Relaxed structures from a DFT study of an O vacancy near the interface of amorphous Al2O3 on amorphous In3GaZn2O8

They can include metastable forms and reference structures, such as a clean host or a free molecule. Learned potentials proposed many of the starting structures, and made any amorphous part.

A reaction's end (Al52Ga10HIn30O157Zn20, charge +1), relaxed in r2SCAN:
270
Lattice="11 0 0 0 11 0 0 0 26.1985" pbc="T T T"
O 0.332 10.07 0.219
O 7.537 9.476 0.256
In 8.247 3.518 0.39
In 2.559 3.759 0.634
O 5.551 7.164 0.627
Zn 6.91 0.234 0.799
Zn 3.59 0.347 0.773
O 9.234 5.182 1.013
Ga 5.737 5.275 1.041
O 5.978 3.203 1.148
In 3.478 7.459 1.098
In 9.392 9.109 1.086
O 1.324 7.736 1.17
O 3.86 5.224 1.417
In 0.093 6.038 1.423
Zn 0.054 2.459 1.612
O 9.191 2.245 1.71
O 3.277 9.678 1.734
O 3.3 2.052 1.909
Zn 1.343 9.709 1.961
O 1.049 4.002 2.282
O 5.847 0.12 2.436
O 9.439 7.505 2.436
O 0.872 0.816 2.538
O 8.865 10.519 2.587
Zn 8.467 5.731 2.71
In 5.338 2.136 2.786
O 6.533 5.633 2.756
O 3.951 7.271 3.166
Zn 4.128 5.195 3.412
Ga 10.353 0.125 3.468
Ga 2.337 1.562 3.459
Zn 8.881 2.751 3.526
O 0.563 6.533 3.638
In 4.299 9.467 3.555
O 0.256 9.467 3.654
O 7.173 1.991 3.92
O 9.45 4.522 4.024
Ga 10.192 7.761 4.146
In 7.285 10.713 4.129
O 4.702 3.529 4.214
O 6.166 8.939 4.205
O 3.515 0.364 4.264
In 0.653 4.456 4.329
Zn 2.311 7.139 4.262
In 6.437 6.903 4.547
O 10.046 1.502 4.599
O 2.665 5.313 4.83
O 1.773 2.584 4.89
O 8.546 7.153 5.052
O 2.956 8.712 5.22
Zn 1.196 9.511 5.393
In 6.334 2.886 5.615
O 6.864 4.994 5.662
O 8.784 10.17 5.654
O 6.331 0.522 5.93
O 10.846 8.136 5.934
Zn 4.305 0.524 6.002
In 8.963 5.019 6.066
In 3.168 3.885 6.159
O 0.105 4.86 6.328
O 5.264 6.986 6.303
In 9.192 1.07 6.468
Zn 1.222 1.585 6.536
O 4.532 2.375 6.617
O 8.148 2.959 6.759
In 8.861 8.422 6.897
O 1.305 10.654 6.904
Zn 0.392 6.591 7.069
In 3.881 8.218 7.095
Zn 5.899 5.477 7.298
O 4.366 10.275 7.535
O 10.664 1.917 7.558
O 2.133 2.881 7.729
O 9.357 6.453 7.682
O 1.806 7.77 7.893
In 6.484 10.771 7.897
O 4.192 4.738 8.036
O 7.215 8.816 8.183
Ga 0.965 9.481 8.248
O 8.369 0.576 8.375
In 4.002 2.554 8.687
O 10.209 9.196 8.82
O 5.939 1.643 8.907
In 7.776 2.755 8.861
O 6.832 4.799 8.913
In 0.395 3.054 9.092
O 4.387 8.066 9.24
Zn 8.629 5.599 9.261
O 9.448 3.851 9.697
In 3.958 10.163 9.655
Zn 2.304 7.534 9.839
O 3.232 1.062 9.924
O 1.865 9.658 9.894
In 4.845 5.194 9.992
In 9.325 0.077 10.13
In 6.492 8.203 10.079
O 10.87 1.384 10.416
O 1.839 3.807 10.39
O 8.485 7.205 10.431
Ga 10.137 8.066 10.353
O 5.908 10.221 10.48
O 0.53 6.939 10.622
Zn 1.524 0.495 10.692
O 4.63 3.24 10.69
Zn 5.952 1.561 10.911
O 7.96 1.639 10.862
O 3.222 6.322 11.03
O 6.047 6.39 11.211
O 9.847 9.536 11.518
Ga 3.006 2.881 11.591
In 9.27 2.901 11.838
In 1.387 5.362 11.845
Zn 7.969 6.304 12.137
H 3.452 9.854 12.233
O 2.131 1.418 12.317
O 10.855 3.999 12.418
In 4.527 6.979 12.537
O 7.975 4.475 12.595
O 5.273 1.225 12.686
O 5.933 8.506 12.736
Zn 5.556 10.358 12.733
O 3.001 4.264 12.824
O 10.032 1.405 13.307
Ga 9.91 9 13.302
O 8.617 7.646 13.421
Ga 0.853 1.459 13.607
In 2.465 9.462 13.648
O 0.61 8.398 13.73
O 0.86 5.689 13.994
O 3.322 7.496 14.03
Al 10.939 4.228 14.149
Ga 5.881 2.039 14.196
O 5.663 3.89 14.225
Al 7.527 4.192 14.282
O 7.687 2.393 14.467
Zn 3.791 4.354 14.49
In 7.065 8.486 14.566
O 6.379 10.462 14.632
O 1.32 10.97 14.571
O 0.957 2.914 14.73
O 9.404 9.935 14.824
Al 0.731 7.104 14.946
O 9.418 4.494 15.014
In 9.135 1.068 15.212
O 7.255 5.706 15.328
O 3.029 9.368 15.71
O 10.167 7.258 15.823
O 5.234 1.556 15.919
O 4.019 5.768 15.932
Al 3.599 7.625 15.896
O 5.582 7.673 15.93
Al 8.944 5.964 15.951
O 1.879 6.88 16.236
Al 6.146 0.049 16.268
O 3.015 3.523 16.278
Al 9.735 8.962 16.306
Al 1.8 10.529 16.269
Al 5.747 5.845 16.393
Al 1.201 2.64 16.5
O 8.045 8.459 16.599
O 10.377 2.072 16.672
Al 2.342 5.194 16.718
O 7.82 0.385 16.792
O 2.04 1.149 16.882
O 0.263 9.72 16.934
Al 4.54 2.846 16.968
O 0.638 4.319 17.032
O 5.729 4.168 17.209
Al 9.757 3.576 17.404
O 5.473 9.843 17.368
O 8.864 5.157 17.521
Al 6.513 8.275 17.484
O 8.024 2.877 17.829
O 3.826 7.762 17.867
O 6.594 6.411 17.956
Al 7.247 4.449 18.118
O 2.571 10.262 18.209
Al 7.892 1.22 18.349
Al 4.073 9.418 18.351
O 4.185 2.03 18.461
O 2.529 5.309 18.465
Al 2.515 1.137 18.723
Al 0.81 9.63 18.675
O 1.408 2.588 18.813
Al 2.684 6.974 18.963
Al 1.088 4.383 19.107
O 6.442 0.61 19.168
O 10.175 3.505 19.191
O 1.302 8.013 19.168
O 6.795 8.563 19.238
O 10.126 9.108 19.277
O 9.308 0.894 19.367
Al 10.863 1.865 19.549
O 0.012 5.768 19.451
O 0.772 0.223 19.56
Al 7.183 6.83 19.688
O 7.474 4.759 19.868
Al 10.636 7.455 19.916
Al 5.049 1.562 19.977
Al 9.407 5.056 19.968
O 8.894 6.828 20.035
O 4.505 9.386 20.14
Al 6.351 10.014 20.295
Al 9.451 10.367 20.271
O 3.322 0.9 20.411
O 3.401 6.805 20.559
O 1.81 4.332 20.91
O 5.901 6.417 20.866
O 5.885 2.859 20.964
O 7.942 10.232 21.076
O 0.411 1.92 21.285
Al 6.104 4.663 21.318
Al 4.797 7.791 21.303
O 5.54 0.39 21.395
Al 0.926 0.206 21.471
Al 3.762 10.5 21.492
O 9.806 4.654 21.646
O 0.12 7.445 21.631
O 2.046 9.839 21.552
Al 2.914 5.519 21.654
O 10.383 10.421 21.746
O 6.139 8.81 21.971
Al 1.345 3.111 22.097
O 4.335 4.595 22.209
Al 6.475 1.704 22.298
Al 1.668 8.171 22.398
Al 0.084 5.774 22.54
O 3.596 8.296 22.589
O 8.139 2.29 22.689
Al 7.528 9.586 22.664
O 7.153 4.863 22.825
O 1.861 6.325 22.817
O 2.736 2.422 23.008
Al 8.779 4.078 22.971
O 0.619 4.065 23.34
O 3.949 10.924 23.305
O 0.983 0.427 23.443
Al 10.42 10.011 23.443
Al 4.113 3.413 23.513
O 8.948 8.909 23.485
O 7.007 0.092 23.581
O 5.558 2.397 23.687
O 9.809 5.899 23.798
Al 2.618 0.87 23.888
O 0.709 8.813 23.872
O 4.968 6.441 24.087
Al 6.518 5.767 24.232
Al 4.103 7.91 24.215
Al 8.493 1.48 24.259
Al 9.216 7.388 24.433
Al 5.38 10.804 24.353
O 9.8 0.324 24.584
O 9.308 3.364 24.599
O 7.517 7.118 24.847
O 5.346 9.1 24.824
Al 0.033 3.873 24.965
O 3.984 3.399 25.297
Al 0.498 0.618 25.374
O 2.779 8.046 25.353
O 2.317 0.631 25.567
Al 5.659 2.594 25.59
O 6.567 4.607 25.571
Al 0.986 8.412 25.632
O 7.428 1.785 25.66
O 5.158 0.768 25.834
O 10.23 7.769 25.823
Al 6.513 8.214 25.829
O 0.431 2.349 25.858
O 0.995 4.966 25.974

A reaction's end (Al52Ga10HIn30O157Zn20, charge +1), relaxed in r2SCAN:
270
Lattice="11 0 0 0 11 0 0 0 26.1985" pbc="T T T"
O 7.543 9.479 0.247
O 0.332 10.072 0.212
In 8.243 3.519 0.394
In 2.554 3.76 0.635
O 5.553 7.16 0.623
Zn 6.935 0.239 0.818
Zn 3.592 0.35 0.772
O 9.221 5.186 1.013
Ga 5.733 5.27 1.05
In 3.479 7.461 1.104
In 9.4 9.125 1.078
O 5.974 3.197 1.155
O 1.327 7.739 1.169
O 3.854 5.226 1.418
In 0.082 6.046 1.408
Zn 0.05 2.445 1.616
O 9.186 2.243 1.708
O 3.274 9.683 1.734
O 3.291 2.054 1.902
Zn 1.339 9.723 1.959
O 1.042 3.992 2.275
O 5.85 0.115 2.439
O 9.431 7.508 2.406
O 0.863 0.809 2.554
O 8.847 10.537 2.571
Zn 8.45 5.743 2.71
In 5.323 2.13 2.795
O 6.518 5.636 2.767
O 3.959 7.273 3.168
Zn 4.121 5.198 3.417
Ga 10.324 0.127 3.488
Ga 2.333 1.57 3.456
Zn 8.869 2.756 3.521
O 0.556 6.527 3.613
O 0.23 9.463 3.626
In 4.295 9.484 3.554
O 7.16 2 3.926
O 9.433 4.528 4.017
Ga 10.183 7.756 4.11
In 7.27 10.723 4.14
O 3.558 0.408 4.249
O 4.697 3.536 4.213
Zn 2.303 7.141 4.244
In 0.639 4.454 4.316
O 6.143 8.954 4.258
O 10.041 1.527 4.602
In 6.399 6.903 4.566
O 2.647 5.317 4.826
O 1.772 2.596 4.884
O 8.527 7.15 5.01
O 2.924 8.738 5.179
Zn 1.163 9.519 5.364
In 6.326 2.91 5.62
O 8.828 10.195 5.587
O 6.842 5.017 5.702
O 10.832 8.127 5.894
Zn 4.321 0.57 6.001
O 6.359 0.559 5.969
In 8.95 5.023 6.058
In 3.151 3.906 6.171
O 0.095 4.854 6.315
O 5.148 6.925 6.275
In 9.153 1.083 6.466
Zn 1.192 1.602 6.51
O 4.528 2.418 6.636
O 8.139 2.987 6.77
In 8.863 8.431 6.823
O 1.257 10.669 6.864
Zn 0.371 6.588 7.044
In 3.847 8.249 7.053
Zn 5.851 5.481 7.34
O 10.64 1.92 7.546
O 4.325 10.3 7.5
O 2.116 2.882 7.723
O 9.35 6.462 7.657
O 1.763 7.792 7.842
O 7.153 8.787 7.965
In 6.451 10.806 7.955
O 4.17 4.756 8.128
Ga 0.918 9.506 8.213
O 8.353 0.592 8.39
In 3.979 2.614 8.718
O 10.169 9.21 8.798
O 5.924 1.727 8.924
In 7.763 2.792 8.87
O 6.822 4.854 8.966
In 0.378 3.038 9.081
O 4.321 8.079 9.211
Zn 8.653 5.614 9.252
In 3.93 10.181 9.614
O 9.448 3.863 9.707
Zn 2.232 7.503 9.755
O 1.834 9.678 9.844
In 6.52 8.19 9.851
O 3.246 1.086 9.958
In 4.854 5.224 10.105
In 9.297 0.105 10.158
O 5.976 10.22 10.19
Ga 10.113 8.084 10.331
O 10.864 1.387 10.413
O 1.834 3.759 10.384
O 8.457 7.235 10.389
O 0.478 6.917 10.568
Zn 1.509 0.48 10.68
O 4.624 3.262 10.757
Zn 5.937 1.608 10.921
O 7.942 1.672 10.887
O 3.147 6.33 11.01
O 5.937 6.631 11.191
O 9.85 9.542 11.516
Ga 2.991 2.846 11.616
In 1.359 5.332 11.775
In 9.234 2.957 11.861
Zn 7.812 6.395 12.105
In 4.272 7.704 12.144
O 2.124 1.363 12.326
O 10.832 4.043 12.435
O 7.923 4.547 12.569
O 5.282 1.287 12.726
O 5.961 8.69 12.789
O 2.887 4.193 12.868
Zn 5.574 10.483 12.955
O 10.012 1.422 13.294
Ga 9.898 8.994 13.3
O 8.59 7.653 13.419
In 2.431 9.57 13.435
Ga 0.829 1.472 13.602
O 0.599 8.398 13.748
H 2.767 6.471 13.884
O 0.931 5.739 14.004
O 3.486 7.114 14.009
Al 10.985 4.272 14.159
Ga 5.911 2.089 14.253
O 5.684 3.921 14.268
Al 7.543 4.248 14.269
Zn 3.845 4.422 14.437
O 7.718 2.446 14.472
O 1.306 10.967 14.537
In 7.063 8.483 14.597
O 0.938 2.914 14.737
O 6.457 10.503 14.724
O 9.404 9.942 14.825
O 9.444 4.551 14.981
Al 0.682 7.14 14.991
In 9.139 1.077 15.213
O 7.267 5.721 15.358
O 3.005 9.271 15.549
O 10.142 7.273 15.864
Al 3.614 7.588 15.933
O 5.57 7.661 15.945
O 5.266 1.569 15.954
O 4.025 5.729 16.03
Al 8.948 5.961 15.974
O 1.891 6.856 16.216
Al 1.83 10.478 16.201
Al 6.182 0.074 16.349
O 3.005 3.497 16.291
Al 9.718 8.99 16.32
Al 5.759 5.827 16.416
Al 1.22 2.619 16.504
O 8.031 8.483 16.616
O 10.385 2.063 16.683
Al 2.348 5.164 16.732
O 7.866 0.39 16.834
O 2.045 1.103 16.849
O 0.284 9.696 16.907
Al 4.538 2.856 16.982
O 0.635 4.309 17.031
O 5.75 4.152 17.238
Al 9.785 3.567 17.424
O 5.469 9.836 17.385
O 8.88 5.142 17.534
Al 6.509 8.266 17.499
O 8.053 2.872 17.862
O 3.822 7.757 17.875
O 6.607 6.409 17.97
Al 7.265 4.434 18.137
O 2.591 10.225 18.158
Al 7.922 1.222 18.385
Al 4.086 9.402 18.383
O 4.189 2.011 18.46
O 2.523 5.298 18.478
Al 0.824 9.617 18.644
Al 2.522 1.105 18.694
O 1.424 2.569 18.779
Al 2.686 6.959 18.975
Al 1.089 4.367 19.116
O 6.454 0.602 19.169
O 10.208 3.497 19.208
O 1.31 8.006 19.165
O 6.798 8.556 19.25
O 10.133 9.103 19.255
O 9.335 0.885 19.392
O 0.807 0.205 19.536
Al 10.891 1.846 19.54
O 0.02 5.763 19.454
Al 7.192 6.824 19.701
O 7.49 4.755 19.883
Al 10.646 7.452 19.915
Al 5.051 1.55 19.977
Al 9.418 5.054 19.977
O 8.904 6.828 20.041
O 4.513 9.368 20.157
Al 6.362 10.003 20.311
Al 9.461 10.346 20.274
O 3.33 0.869 20.396
O 3.408 6.794 20.567
O 1.816 4.314 20.91
O 5.908 6.407 20.874
O 5.89 2.849 20.964
O 7.955 10.222 21.084
O 0.439 1.899 21.27
Al 6.108 4.652 21.327
Al 4.807 7.776 21.321
O 5.548 0.381 21.396
Al 0.949 0.188 21.456
Al 3.773 10.486 21.5
O 0.131 7.438 21.63
O 2.062 9.821 21.552
O 9.813 4.648 21.652
Al 2.918 5.503 21.656
O 10.407 10.4 21.734
O 6.15 8.802 21.978
Al 1.352 3.095 22.101
O 4.34 4.583 22.21
Al 6.479 1.696 22.304
Al 1.678 8.16 22.402
Al 0.089 5.765 22.543
O 3.604 8.285 22.597
O 8.144 2.284 22.688
Al 7.538 9.58 22.676
O 7.158 4.856 22.831
O 1.866 6.31 22.818
O 2.745 2.41 23.006
Al 8.783 4.071 22.974
O 0.622 4.05 23.34
O 3.958 10.916 23.308
O 0.991 0.417 23.435
Al 10.437 10.008 23.438
Al 4.118 3.405 23.518
O 8.962 8.906 23.486
O 7.011 0.088 23.584
O 5.563 2.391 23.691
O 9.817 5.893 23.802
Al 2.624 0.859 23.887
O 0.721 8.806 23.871
O 4.976 6.435 24.078
Al 6.524 5.762 24.238
Al 4.113 7.903 24.223
Al 8.498 1.48 24.263
Al 9.224 7.383 24.436
Al 5.388 10.799 24.363
O 9.807 0.323 24.575
O 9.309 3.358 24.601
O 7.524 7.115 24.847
O 5.354 9.094 24.827
Al 0.033 3.867 24.966
O 3.983 3.394 25.299
Al 0.501 0.617 25.371
O 2.786 8.042 25.356
O 2.319 0.625 25.564
Al 5.659 2.588 25.598
O 6.564 4.603 25.577
Al 0.994 8.409 25.633
O 7.431 1.782 25.663
O 5.161 0.765 25.84
O 10.239 7.766 25.822
Al 6.522 8.211 25.834
O 0.433 2.345 25.859
O 0.991 4.966 25.969
